Relaxed structures from a DFT study of N2O adsorbed on bare amorphous InGaZnO4

They can include metastable forms and reference structures, such as a clean host or a free molecule. Learned potentials proposed many of the starting structures, and made any amorphous part.

A slab (Ga12H6In12N2O52Zn12), relaxed in r2SCAN+rVV10 with the first 49 atoms held:
96
Lattice="10.829 0 0 0.3179 10.7511 0 0 0 28" pbc="T T F"
H 6.159 1.301 5.038
H 9.985 6.903 5
O 6.706 1.677 5.732
H 1.831 8.44 5.737
O 10.09 6.826 5.95
H 6.772 5.285 6.134
O 8.868 9.608 6.05
O 2.513 8.651 6.381
H 3.297 10.146 6.561
Zn 3.717 7.121 6.902
Zn 6.086 3.032 7.03
O 6.423 4.947 6.963
O 2.601 5.678 7.016
In 7.698 0.346 7.124
Zn 0.766 6.134 7.088
Ga 9.493 8.29 7.071
O 3.888 10.652 7.162
O 5.386 7.717 7.442
O 4.489 2.702 8.114
O 0.259 7.92 8.051
O 1.716 3.176 8.243
Zn 1.709 9.127 8.236
Ga 4.83 9.322 8.173
O 7.258 2.042 8.269
In 2.622 1.39 8.402
H 9.552 5.044 8.396
O 10.501 5.272 8.447
O 8.415 7.617 8.45
O 6.345 10.305 8.376
In 3.377 4.463 8.578
In 6.727 6.307 8.645
O 9.246 10.389 8.787
O 0.994 0.127 8.881
O 3.435 8.629 9.243
In 5.629 1.426 9.6
O 8.09 4.944 9.619
O 4.987 5.459 9.582
Ga 10.218 0.599 9.681
O 9.913 2.411 9.734
Zn 8.079 2.971 9.749
In 10.23 7.105 9.838
In 7.68 9.351 9.783
In 0.573 3.853 9.89
O 3.678 0.929 10.12
O 2.184 5.177 10.183
Zn 4.381 7.154 10.381
O 6.287 7.765 10.385
O 6.467 2.804 10.964
Zn 2.419 8.977 10.968
O 6.562 0.067 11.004
O 0.611 8.417 10.982
O 10.431 5.526 11.19
O 8.832 8.295 11.181
Zn 5.689 4.551 11.289
O 1.504 2.468 11.427
Ga 8.696 4.998 11.421
O 9.988 0.292 11.525
Ga 2.928 1.267 11.797
O 3.232 7.311 11.916
Ga 7.114 7.506 12.113
Ga 10.212 9.257 12.072
In 2.366 5.39 12.227
O 7.148 5.656 12.158
O 9.027 3.42 12.306
O 2.871 10.261 12.29
In 10.653 2.027 12.636
O 4.256 4.565 12.601
In 6.411 1.174 12.678
O 4.359 1.68 12.895
O 5.785 8.378 13.245
Zn 3.892 8.477 13.352
O 8.346 7.806 13.549
Ga 4.698 3.283 13.85
O 1.214 4.729 13.823
O 6.54 2.896 13.934
O 10.683 9.585 13.851
O 1.365 1.497 14.031
Ga 8.28 3.388 14.033
Zn 1.882 10.406 14.003
O 7.484 10.628 14.219
O 9.38 1.94 14.376
Ga 7.043 8.883 14.509
Zn 9.042 0.103 14.61
O 2.513 8.729 14.665
O 8.854 4.951 14.846
Zn 0.814 8.049 14.797
Ga 8.592 6.806 15.092
In 1.951 3.085 15.225
Ga 10.749 5.047 15.176
O 3.903 3.323 15.436
O 10.443 6.856 15.497
O 7.45 7.9 16.001
O 0.494 3.858 16.367
N 9.521 10.202 16.671
N 8.97 9.792 17.566
O 8.431 9.381 18.509

A slab (Ga12H6In12N2O52Zn12), relaxed in r2SCAN+rVV10 with the first 49 atoms held:
96
Lattice="10.829 0 0 0.3179 10.7511 0 0 0 28" pbc="T T F"
H 6.159 1.301 5.038
H 9.985 6.903 5
O 6.706 1.677 5.732
H 1.831 8.44 5.737
O 10.09 6.826 5.95
H 6.772 5.285 6.134
O 8.868 9.608 6.05
O 2.513 8.651 6.381
H 3.297 10.146 6.561
Zn 3.717 7.121 6.902
Zn 6.086 3.032 7.03
O 6.423 4.947 6.963
O 2.601 5.678 7.016
In 7.698 0.346 7.124
Zn 0.766 6.134 7.088
Ga 9.493 8.29 7.071
O 3.888 10.652 7.162
O 5.386 7.717 7.442
O 4.489 2.702 8.114
O 0.259 7.92 8.051
O 1.716 3.176 8.243
Zn 1.709 9.127 8.236
Ga 4.83 9.322 8.173
O 7.258 2.042 8.269
In 2.622 1.39 8.402
H 9.552 5.044 8.396
O 10.501 5.272 8.447
O 8.415 7.617 8.45
O 6.345 10.305 8.376
In 3.377 4.463 8.578
In 6.727 6.307 8.645
O 9.246 10.389 8.787
O 0.994 0.127 8.881
O 3.435 8.629 9.243
In 5.629 1.426 9.6
O 8.09 4.944 9.619
O 4.987 5.459 9.582
Ga 10.218 0.599 9.681
O 9.913 2.411 9.734
Zn 8.079 2.971 9.749
In 10.23 7.105 9.838
In 7.68 9.351 9.783
In 0.573 3.853 9.89
O 3.678 0.929 10.12
O 2.184 5.177 10.183
Zn 4.381 7.154 10.381
O 6.287 7.765 10.385
O 6.467 2.804 10.964
Zn 2.419 8.977 10.968
O 6.563 0.066 11.007
O 0.613 8.417 10.976
O 10.431 5.527 11.191
O 8.834 8.294 11.181
Zn 5.69 4.551 11.29
O 1.504 2.468 11.422
Ga 8.696 5.002 11.421
O 9.989 0.292 11.528
Ga 2.924 1.267 11.795
O 3.23 7.311 11.915
Ga 7.112 7.509 12.115
Ga 10.217 9.254 12.067
In 2.364 5.39 12.227
O 7.147 5.658 12.158
O 9.024 3.422 12.304
O 2.868 10.261 12.29
In 10.655 2.038 12.634
O 4.255 4.567 12.601
In 6.398 1.173 12.68
O 4.351 1.683 12.896
O 5.777 8.379 13.241
Zn 3.885 8.475 13.354
O 8.34 7.816 13.552
O 1.207 4.718 13.815
O 10.683 9.581 13.85
O 6.535 2.896 13.931
Ga 4.693 3.287 13.851
O 1.362 1.499 14.027
Ga 8.274 3.391 14.03
Zn 1.882 10.409 14.006
O 7.462 10.631 14.236
O 9.374 1.942 14.373
Zn 9.031 0.1 14.528
Ga 7.028 8.879 14.515
O 2.51 8.733 14.669
O 8.847 4.955 14.838
Zn 0.814 8.053 14.818
Ga 8.59 6.813 15.097
In 1.946 3.083 15.229
Ga 10.742 5.043 15.167
O 3.897 3.326 15.436
O 10.441 6.851 15.489
O 7.432 7.891 16.002
O 0.482 3.855 16.36
O 9.56 10.143 16.635
N 8.642 10.186 17.401
N 7.794 10.229 18.127

A slab (Ga12H6In12N2O52Zn12), relaxed in r2SCAN+rVV10 with the first 49 atoms held:
96
Lattice="10.829 0 0 0.3179 10.7511 0 0 0 28" pbc="T T F"
H 6.159 1.301 5.038
H 9.985 6.903 5
O 6.706 1.677 5.732
H 1.831 8.44 5.737
O 10.09 6.826 5.95
H 6.772 5.285 6.134
O 8.868 9.608 6.05
O 2.513 8.651 6.381
H 3.297 10.146 6.561
Zn 3.717 7.121 6.902
Zn 6.086 3.032 7.03
O 6.423 4.947 6.963
O 2.601 5.678 7.016
In 7.698 0.346 7.124
Zn 0.766 6.134 7.088
Ga 9.493 8.29 7.071
O 3.888 10.652 7.162
O 5.386 7.717 7.442
O 4.489 2.702 8.114
O 0.259 7.92 8.051
O 1.716 3.176 8.243
Zn 1.709 9.127 8.236
Ga 4.83 9.322 8.173
O 7.258 2.042 8.269
In 2.622 1.39 8.402
H 9.552 5.044 8.396
O 10.501 5.272 8.447
O 8.415 7.617 8.45
O 6.345 10.305 8.376
In 3.377 4.463 8.578
In 6.727 6.307 8.645
O 9.246 10.389 8.787
O 0.994 0.127 8.881
O 3.435 8.629 9.243
In 5.629 1.426 9.6
O 8.09 4.944 9.619
O 4.987 5.459 9.582
Ga 10.218 0.599 9.681
O 9.913 2.411 9.734
Zn 8.079 2.971 9.749
In 10.23 7.105 9.838
In 7.68 9.351 9.783
In 0.573 3.853 9.89
O 3.678 0.929 10.12
O 2.184 5.177 10.183
Zn 4.381 7.154 10.381
O 6.287 7.765 10.385
O 6.467 2.804 10.964
Zn 2.419 8.977 10.968
O 6.566 0.069 10.999
O 0.616 8.409 10.989
O 10.43 5.524 11.191
O 8.838 8.29 11.171
Zn 5.694 4.556 11.293
O 1.513 2.467 11.395
Ga 8.692 5.008 11.421
O 9.995 0.289 11.538
Ga 2.925 1.266 11.798
O 3.234 7.311 11.921
Ga 7.111 7.523 12.128
Ga 10.21 9.242 12.07
In 2.37 5.388 12.227
O 7.148 5.669 12.162
O 9.012 3.418 12.296
O 2.88 10.254 12.289
In 10.668 2.073 12.613
O 4.261 4.564 12.609
In 6.4 1.182 12.665
O 4.354 1.676 12.9
O 5.785 8.395 13.243
Zn 3.898 8.495 13.345
O 8.349 7.848 13.549
O 1.215 4.688 13.804
O 6.541 2.894 13.933
Ga 4.696 3.282 13.855
O 10.691 9.578 13.862
O 1.38 1.503 13.977
Ga 8.277 3.395 14.032
Zn 1.838 10.403 13.967
O 7.502 10.631 14.182
Zn 9.04 0.131 14.4
O 9.407 1.963 14.378
Ga 7.009 8.901 14.551
O 2.522 8.754 14.673
O 8.861 4.96 14.82
Zn 0.852 8.031 14.832
Ga 8.599 6.823 15.08
In 1.948 3.043 15.245
Ga 10.752 5.031 15.156
O 3.906 3.261 15.443
O 10.458 6.843 15.465
N 5.06 10.159 15.844
O 7.422 7.863 15.991
N 4.147 10.686 16.23
O 0.493 3.851 16.357
O 2.864 0.475 16.632
